Relaxed structures from a DFT study of these cases:
- a single Rh adatom on bare ZrN(100)
- a 2-atom Rh cluster on bare ZrN(100)
- a 3-atom Rh cluster on bare ZrN(100)
- a 4-atom Rh cluster on bare ZrN(100)
- a 5-atom Rh cluster on bare ZrN(100)
- a 6-atom Rh cluster on bare ZrN(100)

They can include metastable forms and reference structures, such as a clean host or a free molecule. Learned potentials proposed many of the starting structures, and made any amorphous part.

A slab (N52Rh4Zr52, net moment 0.4 μB), relaxed in r2SCAN+rVV10 with the first 52 atoms held:
108
Lattice="11.6696 0 0 0 11.6696 0 0 0 25.4" pbc="T T F"
N 0 0 2
Zr 2.244 0.449 2
N 4.488 0.898 2
Zr 6.732 1.346 2
N 8.977 1.795 2
Zr 11.221 2.244 2
N 1.795 2.693 2
Zr 4.04 3.142 2
N 6.284 3.591 2
Zr 8.528 4.04 2
N 10.772 4.488 2
Zr 1.346 4.937 2
N 3.591 5.386 2
Zr 5.835 5.835 2
N 8.079 6.284 2
Zr 10.323 6.732 2
N 0.898 7.181 2
Zr 3.142 7.63 2
N 5.386 8.079 2
Zr 7.63 8.528 2
N 9.874 8.977 2
Zr 0.449 9.425 2
N 2.693 9.874 2
Zr 4.937 10.323 2
N 7.181 10.772 2
Zr 9.425 11.221 2
Zr 0 0 4.289
N 2.244 0.449 4.289
Zr 4.488 0.898 4.289
N 6.732 1.346 4.289
Zr 8.977 1.795 4.289
N 11.221 2.244 4.289
Zr 1.795 2.693 4.289
N 4.04 3.142 4.289
Zr 6.284 3.591 4.289
N 8.528 4.04 4.289
Zr 10.772 4.488 4.289
N 1.346 4.937 4.289
Zr 3.591 5.386 4.289
N 5.835 5.835 4.289
Zr 8.079 6.284 4.289
N 10.323 6.732 4.289
Zr 0.898 7.181 4.289
N 3.142 7.63 4.289
Zr 5.386 8.079 4.289
N 7.63 8.528 4.289
Zr 9.874 8.977 4.289
N 0.449 9.425 4.289
Zr 2.693 9.874 4.289
N 4.937 10.323 4.289
Zr 7.181 10.772 4.289
N 9.425 11.221 4.289
Zr 11.218 2.243 6.549
Zr 1.341 4.939 6.548
Zr 5.841 5.833 6.548
Zr 7.633 8.529 6.549
Zr 2.252 0.442 6.578
N 4.497 0.902 6.636
Zr 6.744 1.369 6.575
N 1.797 2.693 6.618
Zr 4.051 3.135 6.565
Zr 8.531 4.044 6.562
N 3.591 5.386 6.615
Zr 10.32 6.728 6.562
Zr 3.13 7.637 6.565
N 5.385 8.079 6.618
Zr 0.437 9.402 6.575
N 2.684 9.87 6.636
Zr 4.929 10.331 6.578
Zr 9.425 11.221 6.561
N 8.987 1.792 6.669
N 6.283 3.597 6.661
N 10.78 4.481 6.663
N 8.071 6.291 6.663
N 0.899 7.175 6.661
N 9.864 8.98 6.669
N 7.18 10.778 6.653
N 0.001 11.663 6.653
N 6.698 1.297 8.745
N 8.533 4.045 8.687
N 10.318 6.726 8.687
N 0.483 9.475 8.745
Zr 0.036 0.012 8.831
Zr 4.469 0.889 8.83
Zr 1.817 2.687 8.771
Zr 3.591 5.386 8.768
Zr 5.365 8.085 8.771
Zr 2.713 9.883 8.83
Zr 7.145 10.76 8.831
N 2.249 0.449 8.929
Zr 9.013 1.784 8.929
N 11.226 2.237 8.881
N 4.047 3.151 8.895
Zr 6.256 3.624 8.924
Zr 10.813 4.462 8.927
N 1.356 4.933 8.88
N 5.826 5.839 8.88
Zr 8.038 6.31 8.927
Zr 0.925 7.148 8.924
N 3.134 7.622 8.895
N 7.625 8.535 8.881
Zr 9.838 8.988 8.929
N 4.933 10.323 8.929
N 9.425 11.221 8.852
Rh 7.066 1.844 10.649
Rh 0.113 8.926 10.649
Rh 8.639 4.212 10.653
Rh 10.21 6.559 10.652

A slab (N52Rh4Zr52), relaxed in r2SCAN+rVV10 with the first 52 atoms held:
108
Lattice="11.6696 0 0 0 11.6696 0 0 0 25.4" pbc="T T F"
N 0 0 2
Zr 2.244 0.449 2
N 4.488 0.898 2
Zr 6.732 1.346 2
N 8.977 1.795 2
Zr 11.221 2.244 2
N 1.795 2.693 2
Zr 4.04 3.142 2
N 6.284 3.591 2
Zr 8.528 4.04 2
N 10.772 4.488 2
Zr 1.346 4.937 2
N 3.591 5.386 2
Zr 5.835 5.835 2
N 8.079 6.284 2
Zr 10.323 6.732 2
N 0.898 7.181 2
Zr 3.142 7.63 2
N 5.386 8.079 2
Zr 7.63 8.528 2
N 9.874 8.977 2
Zr 0.449 9.425 2
N 2.693 9.874 2
Zr 4.937 10.323 2
N 7.181 10.772 2
Zr 9.425 11.221 2
Zr 0 0 4.289
N 2.244 0.449 4.289
Zr 4.488 0.898 4.289
N 6.732 1.346 4.289
Zr 8.977 1.795 4.289
N 11.221 2.244 4.289
Zr 1.795 2.693 4.289
N 4.04 3.142 4.289
Zr 6.284 3.591 4.289
N 8.528 4.04 4.289
Zr 10.772 4.488 4.289
N 1.346 4.937 4.289
Zr 3.591 5.386 4.289
N 5.835 5.835 4.289
Zr 8.079 6.284 4.289
N 10.323 6.732 4.289
Zr 0.898 7.181 4.289
N 3.142 7.63 4.289
Zr 5.386 8.079 4.289
N 7.63 8.528 4.289
Zr 9.874 8.977 4.289
N 0.449 9.425 4.289
Zr 2.693 9.874 4.289
N 4.937 10.323 4.289
Zr 7.181 10.772 4.289
N 9.425 11.221 4.289
Zr 5.839 5.832 6.547
N 11.667 0.006 6.622
Zr 2.25 0.452 6.566
Zr 6.729 1.359 6.569
Zr 11.215 2.246 6.564
Zr 4.045 3.136 6.568
N 6.281 3.603 6.62
Zr 8.524 4.031 6.567
Zr 1.351 4.934 6.564
Zr 10.321 6.73 6.568
N 0.893 7.169 6.61
Zr 3.136 7.625 6.575
N 5.386 8.084 6.639
Zr 7.634 8.525 6.566
N 9.87 8.981 6.62
Zr 0.451 9.422 6.592
N 2.704 9.878 6.609
Zr 4.942 10.338 6.558
Zr 9.416 11.228 6.561
N 4.483 0.892 6.678
N 8.985 1.791 6.68
N 1.788 2.691 6.671
N 10.778 4.49 6.67
N 3.59 5.385 6.682
N 8.08 6.286 6.683
N 7.182 10.768 6.671
N 6.743 1.302 8.659
N 3.972 3.128 8.683
N 8.592 4.058 8.682
N 5.822 5.886 8.786
Zr 0.901 7.204 8.779
Zr 5.375 8.083 8.785
Zr 9.893 8.978 8.783
Zr 2.673 9.859 8.775
Zr 0.01 11.643 8.779
N 2.252 0.44 8.896
N 11.225 2.238 8.892
Zr 1.796 2.688 8.876
Zr 6.273 3.646 8.921
Zr 10.768 4.499 8.873
N 1.332 4.938 8.876
Zr 3.583 5.383 8.921
Zr 8.09 6.286 8.922
N 10.327 6.741 8.883
N 3.151 7.613 8.933
N 7.628 8.523 8.918
N 4.929 10.32 8.867
Zr 7.184 10.778 8.897
N 9.438 11.225 8.872
Zr 4.487 0.879 8.965
Zr 8.985 1.781 8.967
N 0.446 9.424 8.953
Rh 6.688 1.579 10.624
Rh 4.392 3.218 10.643
Rh 8.174 3.977 10.642
Rh 6.324 3.389 12.266

A slab (N52Rh4Zr52), relaxed in RPBE with the first 52 atoms held:
108
Lattice="11.6696 0 0 0 11.6696 0 0 0 25.4" pbc="T T F"
N 0 0 2
Zr 2.244 0.449 2
N 4.488 0.898 2
Zr 6.732 1.346 2
N 8.977 1.795 2
Zr 11.221 2.244 2
N 1.795 2.693 2
Zr 4.04 3.142 2
N 6.284 3.591 2
Zr 8.528 4.04 2
N 10.772 4.488 2
Zr 1.346 4.937 2
N 3.591 5.386 2
Zr 5.835 5.835 2
N 8.079 6.284 2
Zr 10.323 6.732 2
N 0.898 7.181 2
Zr 3.142 7.63 2
N 5.386 8.079 2
Zr 7.63 8.528 2
N 9.874 8.977 2
Zr 0.449 9.425 2
N 2.693 9.874 2
Zr 4.937 10.323 2
N 7.181 10.772 2
Zr 9.425 11.221 2
Zr 0 0 4.289
N 2.244 0.449 4.289
Zr 4.488 0.898 4.289
N 6.732 1.346 4.289
Zr 8.977 1.795 4.289
N 11.221 2.244 4.289
Zr 1.795 2.693 4.289
N 4.04 3.142 4.289
Zr 6.284 3.591 4.289
N 8.528 4.04 4.289
Zr 10.772 4.488 4.289
N 1.346 4.937 4.289
Zr 3.591 5.386 4.289
N 5.835 5.835 4.289
Zr 8.079 6.284 4.289
N 10.323 6.732 4.289
Zr 0.898 7.181 4.289
N 3.142 7.63 4.289
Zr 5.386 8.079 4.289
N 7.63 8.528 4.289
Zr 9.874 8.977 4.289
N 0.449 9.425 4.289
Zr 2.693 9.874 4.289
N 4.937 10.323 4.289
Zr 7.181 10.772 4.289
N 9.425 11.221 4.289
N 0.001 0.008 6.639
Zr 2.25 0.451 6.604
Zr 6.73 1.352 6.589
Zr 11.217 2.246 6.601
Zr 4.045 3.144 6.589
Zr 8.522 4.037 6.589
Zr 1.35 4.935 6.601
Zr 5.837 5.829 6.589
Zr 10.318 6.73 6.604
N 0.896 7.173 6.639
Zr 3.144 7.625 6.604
Zr 7.628 8.525 6.601
N 9.866 8.978 6.639
Zr 0.449 9.425 6.625
N 2.701 9.873 6.639
Zr 4.939 10.326 6.601
Zr 9.423 11.226 6.604
N 4.488 0.894 6.713
N 8.98 1.795 6.713
N 1.794 2.693 6.696
N 6.284 3.591 6.667
N 10.773 4.489 6.696
N 3.587 5.386 6.713
N 8.079 6.287 6.713
N 5.386 8.08 6.696
N 7.182 10.771 6.696
N 6.742 1.321 8.75
N 4.013 3.133 8.75
N 8.554 4.049 8.751
N 5.826 5.861 8.751
Zr 0.886 7.202 8.828
Zr 9.896 8.988 8.828
Zr 2.672 9.863 8.828
Zr 0.012 11.648 8.828
Zr 1.794 2.685 8.924
Zr 10.774 4.497 8.924
Zr 5.378 8.081 8.924
Zr 7.19 10.77 8.924
N 2.247 0.434 8.97
Zr 4.472 0.87 9.007
Zr 9.004 1.779 9.007
N 11.234 2.235 8.967
Zr 6.284 3.591 8.981
N 1.333 4.947 8.967
Zr 3.563 5.403 9.007
Zr 8.096 6.311 9.007
N 10.32 6.748 8.97
N 3.127 7.628 8.97
N 7.64 8.541 8.967
N 0.449 9.425 9.025
N 4.928 10.31 8.967
N 9.441 11.223 8.97
Rh 6.694 1.519 10.742
Rh 4.215 3.181 10.741
Rh 8.354 3.999 10.742
Rh 5.876 5.661 10.742

A slab (N52Rh4Zr52), relaxed in PBEsol with the first 52 atoms held:
108
Lattice="11.6696 0 0 0 11.6696 0 0 0 25.4" pbc="T T F"
N 0 0 2
Zr 2.244 0.449 2
N 4.488 0.898 2
Zr 6.732 1.346 2
N 8.977 1.795 2
Zr 11.221 2.244 2
N 1.795 2.693 2
Zr 4.04 3.142 2
N 6.284 3.591 2
Zr 8.528 4.04 2
N 10.772 4.488 2
Zr 1.346 4.937 2
N 3.591 5.386 2
Zr 5.835 5.835 2
N 8.079 6.284 2
Zr 10.323 6.732 2
N 0.898 7.181 2
Zr 3.142 7.63 2
N 5.386 8.079 2
Zr 7.63 8.528 2
N 9.874 8.977 2
Zr 0.449 9.425 2
N 2.693 9.874 2
Zr 4.937 10.323 2
N 7.181 10.772 2
Zr 9.425 11.221 2
Zr 0 0 4.289
N 2.244 0.449 4.289
Zr 4.488 0.898 4.289
N 6.732 1.346 4.289
Zr 8.977 1.795 4.289
N 11.221 2.244 4.289
Zr 1.795 2.693 4.289
N 4.04 3.142 4.289
Zr 6.284 3.591 4.289
N 8.528 4.04 4.289
Zr 10.772 4.488 4.289
N 1.346 4.937 4.289
Zr 3.591 5.386 4.289
N 5.835 5.835 4.289
Zr 8.079 6.284 4.289
N 10.323 6.732 4.289
Zr 0.898 7.181 4.289
N 3.142 7.63 4.289
Zr 5.386 8.079 4.289
N 7.63 8.528 4.289
Zr 9.874 8.977 4.289
N 0.449 9.425 4.289
Zr 2.693 9.874 4.289
N 4.937 10.323 4.289
Zr 7.181 10.772 4.289
N 9.425 11.221 4.289
Zr 2.247 0.451 6.546
Zr 6.731 1.348 6.534
Zr 11.218 2.245 6.545
Zr 4.041 3.144 6.534
Zr 8.527 4.038 6.534
Zr 1.35 4.936 6.545
Zr 5.837 5.834 6.534
Zr 10.32 6.731 6.546
Zr 3.144 7.627 6.546
Zr 7.629 8.525 6.545
Zr 4.938 10.326 6.545
Zr 9.424 11.224 6.546
N 0.001 0.006 6.582
N 4.486 0.893 6.643
N 8.981 1.793 6.643
N 1.792 2.692 6.625
N 6.284 3.591 6.586
N 10.776 4.489 6.625
N 3.586 5.389 6.643
N 8.082 6.288 6.643
N 0.897 7.176 6.582
N 5.385 8.083 6.625
N 9.868 8.977 6.582
Zr 0.449 9.425 6.561
N 2.699 9.874 6.582
N 7.182 10.768 6.625
N 6.743 1.307 8.652
N 4 3.131 8.652
N 8.567 4.051 8.652
N 5.824 5.875 8.651
Zr 0.888 7.199 8.729
Zr 9.892 8.986 8.729
Zr 2.675 9.865 8.729
Zr 0.01 11.652 8.729
Zr 1.788 2.686 8.805
Zr 6.284 3.591 8.826
Zr 10.779 4.495 8.805
Zr 5.379 8.086 8.806
Zr 7.188 10.765 8.805
N 2.245 0.433 8.855
Zr 4.469 0.869 8.879
Zr 9.006 1.776 8.878
N 11.231 2.233 8.855
N 1.336 4.949 8.855
Zr 3.561 5.405 8.878
Zr 8.098 6.313 8.879
N 10.322 6.748 8.855
N 3.126 7.629 8.856
N 7.641 8.538 8.855
N 0.449 9.426 8.899
N 4.926 10.313 8.855
N 9.441 11.222 8.855
Rh 6.678 1.6 10.579
Rh 4.293 3.196 10.579
Rh 8.275 3.984 10.579
Rh 5.89 5.583 10.579

A slab (N52Rh4Zr52), relaxed in RPBE with the first 52 atoms held:
108
Lattice="11.6696 0 0 0 11.6696 0 0 0 25.4" pbc="T T F"
N 0 0 2
Zr 2.244 0.449 2
N 4.488 0.898 2
Zr 6.732 1.346 2
N 8.977 1.795 2
Zr 11.221 2.244 2
N 1.795 2.693 2
Zr 4.04 3.142 2
N 6.284 3.591 2
Zr 8.528 4.04 2
N 10.772 4.488 2
Zr 1.346 4.937 2
N 3.591 5.386 2
Zr 5.835 5.835 2
N 8.079 6.284 2
Zr 10.323 6.732 2
N 0.898 7.181 2
Zr 3.142 7.63 2
N 5.386 8.079 2
Zr 7.63 8.528 2
N 9.874 8.977 2
Zr 0.449 9.425 2
N 2.693 9.874 2
Zr 4.937 10.323 2
N 7.181 10.772 2
Zr 9.425 11.221 2
Zr 0 0 4.289
N 2.244 0.449 4.289
Zr 4.488 0.898 4.289
N 6.732 1.346 4.289
Zr 8.977 1.795 4.289
N 11.221 2.244 4.289
Zr 1.795 2.693 4.289
N 4.04 3.142 4.289
Zr 6.284 3.591 4.289
N 8.528 4.04 4.289
Zr 10.772 4.488 4.289
N 1.346 4.937 4.289
Zr 3.591 5.386 4.289
N 5.835 5.835 4.289
Zr 8.079 6.284 4.289
N 10.323 6.732 4.289
Zr 0.898 7.181 4.289
N 3.142 7.63 4.289
Zr 5.386 8.079 4.289
N 7.63 8.528 4.289
Zr 9.874 8.977 4.289
N 0.449 9.425 4.289
Zr 2.693 9.874 4.289
N 4.937 10.323 4.289
Zr 7.181 10.772 4.289
N 9.425 11.221 4.289
N 11.668 0.005 6.646
Zr 2.248 0.45 6.604
Zr 6.73 1.358 6.609
Zr 11.216 2.245 6.6
Zr 4.045 3.136 6.61
Zr 8.525 4.032 6.608
Zr 1.349 4.936 6.601
Zr 5.837 5.833 6.583
Zr 10.322 6.732 6.608
N 0.893 7.171 6.635
Zr 3.135 7.627 6.614
Zr 7.634 8.527 6.6
N 9.871 8.98 6.645
Zr 0.45 9.423 6.631
N 2.702 9.878 6.633
Zr 4.94 10.335 6.594
Zr 9.42 11.226 6.599
N 4.484 0.894 6.71
N 8.984 1.793 6.712
N 1.791 2.692 6.7
N 6.282 3.602 6.656
N 10.775 4.489 6.697
N 3.59 5.384 6.71
N 8.079 6.285 6.71
N 5.386 8.082 6.661
N 7.182 10.771 6.697
N 6.742 1.304 8.725
N 3.981 3.134 8.758
N 8.582 4.058 8.755
Zr 0.9 7.202 8.833
Zr 5.374 8.085 8.833
Zr 9.894 8.978 8.835
Zr 2.675 9.857 8.828
Zr 0.012 11.643 8.832
Zr 1.791 2.688 8.926
Zr 10.773 4.502 8.923
N 5.822 5.884 8.854
N 4.926 10.318 8.942
Zr 7.186 10.767 8.946
N 9.441 11.221 8.948
N 2.25 0.438 8.975
Zr 4.482 0.872 9.021
Zr 8.993 1.776 9.023
N 11.226 2.236 8.973
Zr 6.273 3.643 8.985
N 1.331 4.939 8.956
Zr 3.578 5.392 8.966
Zr 8.09 6.297 8.967
N 10.329 6.742 8.964
N 3.149 7.617 9.015
N 7.627 8.523 9
N 0.446 9.423 9.028
Rh 6.696 1.54 10.715
Rh 8.189 3.977 10.748
Rh 4.378 3.212 10.75
Rh 6.334 3.337 12.428

A slab (N52Rh4Zr52), relaxed in PBEsol with the first 52 atoms held:
108
Lattice="11.6696 0 0 0 11.6696 0 0 0 25.4" pbc="T T F"
N 0 0 2
Zr 2.244 0.449 2
N 4.488 0.898 2
Zr 6.732 1.346 2
N 8.977 1.795 2
Zr 11.221 2.244 2
N 1.795 2.693 2
Zr 4.04 3.142 2
N 6.284 3.591 2
Zr 8.528 4.04 2
N 10.772 4.488 2
Zr 1.346 4.937 2
N 3.591 5.386 2
Zr 5.835 5.835 2
N 8.079 6.284 2
Zr 10.323 6.732 2
N 0.898 7.181 2
Zr 3.142 7.63 2
N 5.386 8.079 2
Zr 7.63 8.528 2
N 9.874 8.977 2
Zr 0.449 9.425 2
N 2.693 9.874 2
Zr 4.937 10.323 2
N 7.181 10.772 2
Zr 9.425 11.221 2
Zr 0 0 4.289
N 2.244 0.449 4.289
Zr 4.488 0.898 4.289
N 6.732 1.346 4.289
Zr 8.977 1.795 4.289
N 11.221 2.244 4.289
Zr 1.795 2.693 4.289
N 4.04 3.142 4.289
Zr 6.284 3.591 4.289
N 8.528 4.04 4.289
Zr 10.772 4.488 4.289
N 1.346 4.937 4.289
Zr 3.591 5.386 4.289
N 5.835 5.835 4.289
Zr 8.079 6.284 4.289
N 10.323 6.732 4.289
Zr 0.898 7.181 4.289
N 3.142 7.63 4.289
Zr 5.386 8.079 4.289
N 7.63 8.528 4.289
Zr 9.874 8.977 4.289
N 0.449 9.425 4.289
Zr 2.693 9.874 4.289
N 4.937 10.323 4.289
Zr 7.181 10.772 4.289
N 9.425 11.221 4.289
Zr 2.247 0.451 6.547
Zr 11.217 2.245 6.545
Zr 1.35 4.936 6.546
Zr 5.838 5.835 6.529
Zr 7.633 8.527 6.545
Zr 4.941 10.334 6.539
Zr 9.418 11.225 6.543
N 11.668 0.003 6.587
N 4.482 0.892 6.641
Zr 6.729 1.36 6.556
N 8.985 1.791 6.643
N 1.79 2.692 6.63
Zr 4.044 3.135 6.555
N 6.281 3.604 6.589
Zr 8.526 4.032 6.554
N 10.777 4.489 6.63
N 3.59 5.386 6.641
N 8.081 6.286 6.64
Zr 10.322 6.731 6.55
N 0.895 7.173 6.58
Zr 3.136 7.628 6.552
N 5.386 8.082 6.599
N 9.872 8.979 6.587
Zr 0.45 9.422 6.56
N 2.7 9.877 6.578
N 7.181 10.77 6.629
N 6.743 1.296 8.637
N 3.971 3.137 8.662
N 8.591 4.063 8.661
Zr 0.899 7.198 8.732
Zr 5.376 8.084 8.733
Zr 9.891 8.977 8.733
Zr 2.677 9.86 8.727
Zr 0.01 11.645 8.73
Zr 1.79 2.687 8.812
Zr 10.774 4.5 8.811
N 1.331 4.94 8.847
Zr 3.581 5.394 8.843
N 5.822 5.89 8.763
Zr 8.088 6.298 8.843
N 4.924 10.318 8.836
Zr 7.185 10.767 8.828
N 9.442 11.219 8.841
N 2.248 0.434 8.857
Zr 4.478 0.869 8.893
Zr 8.996 1.774 8.894
N 11.227 2.233 8.855
Zr 6.271 3.655 8.856
N 10.331 6.743 8.853
N 3.146 7.619 8.887
N 7.63 8.523 8.877
N 0.447 9.421 8.896
Rh 6.687 1.583 10.568
Rh 4.407 3.175 10.588
Rh 8.175 3.932 10.587
Rh 6.327 3.384 12.202

A slab (N52Rh5Zr52, net moment 0.6 μB), relaxed in r2SCAN+rVV10 with the first 52 atoms held:
109
Lattice="11.6696 0 0 0 11.6696 0 0 0 25.4" pbc="T T F"
N 0 0 2
Zr 2.244 0.449 2
N 4.488 0.898 2
Zr 6.732 1.346 2
N 8.977 1.795 2
Zr 11.221 2.244 2
N 1.795 2.693 2
Zr 4.04 3.142 2
N 6.284 3.591 2
Zr 8.528 4.04 2
N 10.772 4.488 2
Zr 1.346 4.937 2
N 3.591 5.386 2
Zr 5.835 5.835 2
N 8.079 6.284 2
Zr 10.323 6.732 2
N 0.898 7.181 2
Zr 3.142 7.63 2
N 5.386 8.079 2
Zr 7.63 8.528 2
N 9.874 8.977 2
Zr 0.449 9.425 2
N 2.693 9.874 2
Zr 4.937 10.323 2
N 7.181 10.772 2
Zr 9.425 11.221 2
Zr 0 0 4.289
N 2.244 0.449 4.289
Zr 4.488 0.898 4.289
N 6.732 1.346 4.289
Zr 8.977 1.795 4.289
N 11.221 2.244 4.289
Zr 1.795 2.693 4.289
N 4.04 3.142 4.289
Zr 6.284 3.591 4.289
N 8.528 4.04 4.289
Zr 10.772 4.488 4.289
N 1.346 4.937 4.289
Zr 3.591 5.386 4.289
N 5.835 5.835 4.289
Zr 8.079 6.284 4.289
N 10.323 6.732 4.289
Zr 0.898 7.181 4.289
N 3.142 7.63 4.289
Zr 5.386 8.079 4.289
N 7.63 8.528 4.289
Zr 9.874 8.977 4.289
N 0.449 9.425 4.289
Zr 2.693 9.874 4.289
N 4.937 10.323 4.289
Zr 7.181 10.772 4.289
N 9.425 11.221 4.289
Zr 4.036 3.147 6.543
N 0.007 0.004 6.617
Zr 2.242 0.45 6.563
Zr 6.731 1.354 6.558
Zr 11.224 2.255 6.567
Zr 8.521 4.051 6.569
Zr 1.344 4.938 6.554
N 3.59 5.384 6.63
Zr 5.842 5.83 6.553
Zr 10.326 6.721 6.566
Zr 3.146 7.622 6.553
Zr 7.624 8.526 6.554
N 9.873 8.968 6.614
Zr 0.454 9.422 6.567
Zr 4.932 10.316 6.566
N 7.175 10.775 6.624
Zr 9.43 11.224 6.585
N 4.488 0.892 6.67
N 8.977 1.804 6.656
N 1.792 2.687 6.684
N 6.286 3.583 6.665
N 10.768 4.488 6.685
N 8.086 6.292 6.677
N 0.893 7.182 6.686
N 5.387 8.084 6.677
N 2.692 9.875 6.665
N 4.054 3.112 8.68
N 8.567 4.004 8.724
N 1.313 4.924 8.689
N 5.84 5.851 8.688
N 3.121 7.657 8.69
Zr 8.994 1.765 8.841
Zr 9.872 9.011 8.773
Zr 7.197 10.779 8.781
Zr 11.656 11.655 8.78
N 2.233 0.437 8.891
Zr 4.485 0.888 8.869
N 6.736 1.341 8.857
N 11.231 2.235 8.874
Zr 3.594 5.379 8.911
Zr 8.078 6.327 8.943
N 10.316 6.756 8.859
Zr 0.877 7.202 8.948
Zr 5.395 8.106 8.947
N 7.63 8.534 8.883
N 0.441 9.416 8.901
Zr 2.686 9.876 8.865
N 4.946 10.338 8.895
Zr 1.79 2.668 8.951
Zr 6.283 3.552 8.967
Zr 10.777 4.481 8.952
N 9.424 11.227 8.958
Rh 3.978 3.348 10.647
Rh 1.53 4.998 10.648
Rh 3.309 7.37 10.64
Rh 8.221 4.286 10.658
Rh 5.764 5.765 10.677

A slab (N52Rh5Zr52), relaxed in r2SCAN+rVV10 with the first 52 atoms held:
109
Lattice="11.6696 0 0 0 11.6696 0 0 0 25.4" pbc="T T F"
N 0 0 2
Zr 2.244 0.449 2
N 4.488 0.898 2
Zr 6.732 1.346 2
N 8.977 1.795 2
Zr 11.221 2.244 2
N 1.795 2.693 2
Zr 4.04 3.142 2
N 6.284 3.591 2
Zr 8.528 4.04 2
N 10.772 4.488 2
Zr 1.346 4.937 2
N 3.591 5.386 2
Zr 5.835 5.835 2
N 8.079 6.284 2
Zr 10.323 6.732 2
N 0.898 7.181 2
Zr 3.142 7.63 2
N 5.386 8.079 2
Zr 7.63 8.528 2
N 9.874 8.977 2
Zr 0.449 9.425 2
N 2.693 9.874 2
Zr 4.937 10.323 2
N 7.181 10.772 2
Zr 9.425 11.221 2
Zr 0 0 4.289
N 2.244 0.449 4.289
Zr 4.488 0.898 4.289
N 6.732 1.346 4.289
Zr 8.977 1.795 4.289
N 11.221 2.244 4.289
Zr 1.795 2.693 4.289
N 4.04 3.142 4.289
Zr 6.284 3.591 4.289
N 8.528 4.04 4.289
Zr 10.772 4.488 4.289
N 1.346 4.937 4.289
Zr 3.591 5.386 4.289
N 5.835 5.835 4.289
Zr 8.079 6.284 4.289
N 10.323 6.732 4.289
Zr 0.898 7.181 4.289
N 3.142 7.63 4.289
Zr 5.386 8.079 4.289
N 7.63 8.528 4.289
Zr 9.874 8.977 4.289
N 0.449 9.425 4.289
Zr 2.693 9.874 4.289
N 4.937 10.323 4.289
Zr 7.181 10.772 4.289
N 9.425 11.221 4.289
Zr 2.244 0.445 6.56
Zr 6.726 1.35 6.566
Zr 11.217 2.244 6.56
N 1.795 2.693 6.593
Zr 4.043 3.141 6.56
Zr 8.534 4.036 6.566
Zr 1.347 4.941 6.56
Zr 5.826 5.83 6.564
N 8.078 6.272 6.62
Zr 10.328 6.724 6.564
Zr 3.138 7.624 6.566
N 5.374 8.08 6.621
Zr 7.63 8.528 6.6
N 9.886 8.975 6.62
Zr 0.452 9.432 6.566
Zr 4.932 10.332 6.564
N 7.182 10.784 6.621
Zr 9.434 11.226 6.564
N 4.496 0.894 6.679
N 8.969 1.793 6.678
N 6.291 3.593 6.678
N 10.765 4.492 6.679
N 3.594 5.393 6.679
N 0.895 7.188 6.678
N 2.695 9.867 6.678
N 11.666 11.662 6.679
N 2.258 0.393 8.675
N 11.165 2.231 8.675
N 4.095 3.155 8.675
N 1.333 4.993 8.675
Zr 8.07 6.311 8.78
Zr 5.413 8.088 8.78
Zr 9.847 8.968 8.78
Zr 7.19 10.744 8.78
N 6.748 1.339 8.884
Zr 8.986 1.788 8.891
Zr 1.795 2.693 8.853
Zr 6.274 3.598 8.891
N 8.513 4.047 8.884
N 5.831 5.847 8.884
N 10.311 6.729 8.884
Zr 0.891 7.172 8.891
N 3.149 7.645 8.884
N 0.442 9.41 8.884
Zr 2.7 9.884 8.891
N 4.949 10.327 8.884
N 9.429 11.208 8.884
Zr 4.5 0.892 8.978
Zr 10.76 4.494 8.978
Zr 3.596 5.397 8.978
N 7.63 8.528 8.964
Zr 11.664 11.658 8.978
Rh 2.189 0.745 10.634
Rh 11.517 2.299 10.634
Rh 3.743 3.087 10.634
Rh 1.401 4.641 10.634
Rh 1.796 2.694 12.325
